Relaxed structures: Pm-3m RbGeI3(110) on C2/c ZnSiO3(010)

2 cells of RbGeI3(110) on 2 of ZnSiO3(010), with [1-1-1] along [100]; the film is strained by +4.7% and −4.7% in the plane and −0.1% along its normal. The learned potential PET-MAD placed the film on the substrate, for up to three pairs of terminations. DFT then relaxed up to 6 Å on each side of the interface, with the rest of the substrate held and the rest of the film rigid, and the same atoms of each slab alone.

The interface (12 Ge, 36 I, 96 O, 12 Rb, 32 Si and 32 Zn atoms), relaxed in r2SCAN+rVV10:
220
Lattice="-3.4859 9.0671 0 -10.5673 0 0 0 0 56" pbc="T T F"
O -10.536 1.185 6.565
O -5.252 1.185 6.565
O -11.445 7.885 6.56
O -6.162 7.885 6.56
Zn -6.606 0.002 6.657
Zn -1.322 0.002 6.657
Si -10.004 1.853 7.926
Si -4.721 1.853 7.926
O -9.913 3.476 7.948
O -4.629 3.476 7.948
O -12.064 5.59 7.944
O -6.781 5.59 7.944
Si -11.968 7.212 7.923
Si -6.684 7.212 7.923
Zn -8.345 4.532 8.108
Zn -3.061 4.532 8.108
O -8.482 1.325 8.364
O -3.199 1.325 8.364
O -13.485 7.745 8.37
O -8.201 7.745 8.37
O -5.832 1.358 9.062
O -0.548 1.358 9.062
O -10.852 7.707 9.053
O -5.569 7.707 9.053
Si -7.354 1.775 9.486
Si -2.07 1.775 9.486
Zn -10.987 4.534 9.537
Zn -5.703 4.534 9.537
Si -9.333 7.292 9.486
Si -4.049 7.292 9.486
O -7.369 3.403 9.555
O -2.086 3.403 9.555
O -9.323 5.663 9.554
O -4.039 5.663 9.554
O -7.7 1.077 10.893
O -2.417 1.077 10.893
O -8.994 7.989 10.895
O -3.711 7.989 10.895
Zn -8.347 4.533 10.995
Zn -3.063 4.533 10.995
Zn -9.246 0 11.098
Zn -3.962 0 11.098
O -9.904 3.448 11.074
O -4.62 3.448 11.074
O -12.075 5.62 11.073
O -6.791 5.62 11.073
Zn -6.605 0 12.317
Zn -1.321 0 12.317
O -10.222 1.119 12.492
O -4.938 1.119 12.492
Si -10.216 2.751 12.489
Si -4.933 2.751 12.489
Si -11.762 6.316 12.489
Si -6.479 6.316 12.489
O -11.757 7.948 12.492
O -6.473 7.948 12.492
O -11.683 3.244 13.008
O -6.399 3.244 13.008
O -10.296 5.824 13.008
O -5.012 5.824 13.008
O -9.041 3.244 13.518
O -3.758 3.244 13.518
O -7.654 5.824 13.518
O -2.37 5.824 13.518
O -7.58 1.119 14.034
O -2.296 1.119 14.034
Si -7.575 2.751 14.037
Si -2.291 2.751 14.037
Si -9.12 6.316 14.037
Si -3.837 6.316 14.037
O -9.115 7.948 14.034
O -3.831 7.948 14.034
Zn -9.246 0 14.209
Zn -3.963 0 14.209
Zn -6.605 0 15.418
Zn -1.321 0 15.418
O -7.266 3.431 15.467
O -1.982 3.431 15.467
O -9.429 5.636 15.467
O -4.146 5.636 15.467
O -10.328 1.103 15.613
O -5.045 1.103 15.613
O -11.65 7.964 15.613
O -6.367 7.964 15.613
Zn -10.989 4.534 15.662
Zn -5.706 4.534 15.662
Zn -8.348 4.534 16.871
Zn -3.064 4.534 16.871
Si -10.019 1.783 17.044
Si -4.736 1.783 17.044
O -10.014 3.414 17.046
O -4.73 3.414 17.046
O -11.965 5.653 17.046
O -6.681 5.653 17.046
Si -11.959 7.284 17.044
Si -6.676 7.284 17.044
O -8.553 1.29 17.562
O -3.269 1.29 17.562
O -13.426 7.777 17.562
O -8.142 7.777 17.562
O -5.911 1.29 18.072
O -0.627 1.29 18.072
O -10.784 7.777 18.072
O -5.501 7.777 18.072
Si -7.378 1.783 18.591
Si -2.094 1.783 18.591
O -7.372 3.414 18.588
O -2.088 3.414 18.588
O -9.323 5.653 18.588
O -4.039 5.653 18.588
Si -9.317 7.284 18.591
Si -4.034 7.284 18.591
Zn -10.989 4.534 18.763
Zn -5.706 4.534 18.763
O -7.697 1.087 20.011
O -2.411 1.086 20.007
Zn -3.066 4.528 19.975
Zn -8.32 4.556 19.953
O -9.014 7.974 20.019
O -3.727 7.971 20.017
Zn -9.26 0 20.145
Zn -3.973 0.012 20.144
O -6.778 5.651 20.137
O -9.835 3.451 20.206
O -4.65 3.47 20.182
O -12.067 5.616 20.176
Zn -6.641 0.049 21.528
O -10.208 1.117 21.583
O -4.973 1.156 21.566
Si -10.269 2.736 21.572
Si -4.985 2.786 21.596
Si -11.794 6.297 21.607
Si -6.475 6.324 21.565
O -11.767 7.93 21.577
O -6.503 7.948 21.571
Zn -4.804 9.039 21.579
O -1.232 3.184 21.896
O -6.494 3.233 22.091
O -10.303 5.855 22.131
O -5.011 5.852 22.084
O -7.666 5.826 22.591
O -2.392 5.815 22.646
O -3.806 3.254 22.652
O -9.248 3.243 22.823
Zn -3.985 0.058 23.097
O -7.716 1.129 23.095
O -2.372 1.073 23.06
Si -2.3 2.692 23.062
Si -9.099 6.431 23.075
O -9.049 8.031 23.145
O -3.799 7.968 23.141
Zn -12.699 8.956 23.126
Si -7.654 2.734 23.178
Si -3.864 6.346 23.175
O -1.684 3.298 24.421
Zn -10.547 4.072 24.412
Zn -5.633 4.365 24.504
O -9.459 5.716 24.521
O -7.26 3.475 24.551
O -4.293 5.611 24.554
I -4.749 1.842 25.537
I -11.86 7.902 25.623
I -6.267 7.817 26.165
Ge -9.441 6.529 26.28
Ge -2.251 1.407 26.625
I -10.306 3.93 27.107
Rb -3.439 5.724 27.457
Rb -7.473 1.663 27.737
I -10.499 0.307 29.12
I -3.357 2.232 29.117
I -6.742 4.964 29.096
I -10.427 7.078 29.375
I -7.031 1.442 31.267
Rb -10.544 3.709 31.267
Ge -5.261 3.709 31.267
I -3.49 5.976 31.267
Ge -12.287 8.242 31.267
Rb -7.004 8.242 31.267
I -10.558 0.308 33.325
I -3.504 2.575 33.325
I -7.017 4.842 33.325
I -10.531 7.109 33.325
Rb -7.031 1.442 35.383
Ge -1.747 1.442 35.383
I -10.544 3.709 35.383
Ge -8.774 5.976 35.383
Rb -3.49 5.976 35.383
I -7.004 8.242 35.383
I -10.558 0.308 37.441
I -3.504 2.575 37.441
I -7.017 4.842 37.441
I -10.531 7.109 37.441
I -7.031 1.442 39.499
Rb -10.544 3.709 39.499
Ge -5.261 3.709 39.499
I -3.49 5.976 39.499
Ge -12.287 8.242 39.499
Rb -7.004 8.242 39.499
I -10.558 0.308 41.557
I -3.504 2.575 41.557
I -7.017 4.842 41.557
I -10.531 7.109 41.557
Rb -7.031 1.442 43.616
Ge -1.747 1.442 43.616
I -10.544 3.709 43.616
Ge -8.774 5.976 43.616
Rb -3.49 5.976 43.616
I -7.004 8.242 43.616
I -10.297 0.145 45.513
I -6.756 4.679 45.513
I -3.235 2.604 45.805
I -10.261 7.138 45.805
Rb -10.463 3.742 47.316
Rb -6.923 8.276 47.316
I -7.059 1.477 48.059
Ge -5.904 3.96 48.062
I -3.518 6.01 48.059
Ge -12.931 8.494 48.062
I -0.768 0.812 49.436
I -7.795 5.346 49.436

The strained slab of Pm-3m RbGeI3(110) alone (12 Ge, 36 I and 12 Rb atoms), relaxed in r2SCAN+rVV10:
60
Lattice="-3.4859 9.0671 0 -10.5673 0 0 0 0 38.4" pbc="T T F"
I -4.248 2.997 7.2
I -11.232 7.564 7.201
I -6.752 8.217 8.537
Ge -2.312 1.68 8.553
I -10.359 3.724 8.589
Ge -9.321 6.226 8.567
Rb -6.985 1.499 9.307
Rb -3.399 6.005 9.294
I -10.202 0.32 10.864
I -6.654 4.863 10.864
I -3.162 2.385 11.096
I -10.155 6.956 11.103
I -6.924 1.427 13.02
Rb -10.438 3.693 13.02
Ge -5.154 3.693 13.02
I -3.384 5.96 13.02
Ge -12.181 8.227 13.02
Rb -6.897 8.227 13.02
I -10.451 0.293 15.078
I -3.397 2.56 15.078
I -6.91 4.827 15.078
I -10.424 7.094 15.078
Rb -6.924 1.427 17.136
Ge -1.641 1.427 17.136
I -10.438 3.693 17.136
Ge -8.667 5.96 17.136
Rb -3.384 5.96 17.136
I -6.897 8.227 17.136
I -10.451 0.293 19.194
I -3.397 2.56 19.194
I -6.91 4.827 19.194
I -10.424 7.094 19.194
I -6.924 1.427 21.252
Rb -10.438 3.693 21.252
Ge -5.154 3.693 21.252
I -3.384 5.96 21.252
Ge -12.181 8.227 21.252
Rb -6.897 8.227 21.252
I -10.451 0.293 23.311
I -3.397 2.56 23.311
I -6.91 4.827 23.311
I -10.424 7.094 23.311
Rb -6.924 1.427 25.369
Ge -1.641 1.427 25.369
I -10.438 3.693 25.369
Ge -8.667 5.96 25.369
Rb -3.384 5.96 25.369
I -6.897 8.227 25.369
I -10.19 0.13 27.266
I -6.649 4.664 27.266
I -3.128 2.589 27.558
I -10.155 7.122 27.558
Rb -10.356 3.727 29.069
Rb -6.816 8.261 29.069
I -6.952 1.462 29.812
Ge -5.798 3.945 29.815
I -3.412 5.995 29.812
Ge -12.824 8.479 29.815
I -0.661 0.797 31.189
I -7.688 5.331 31.189
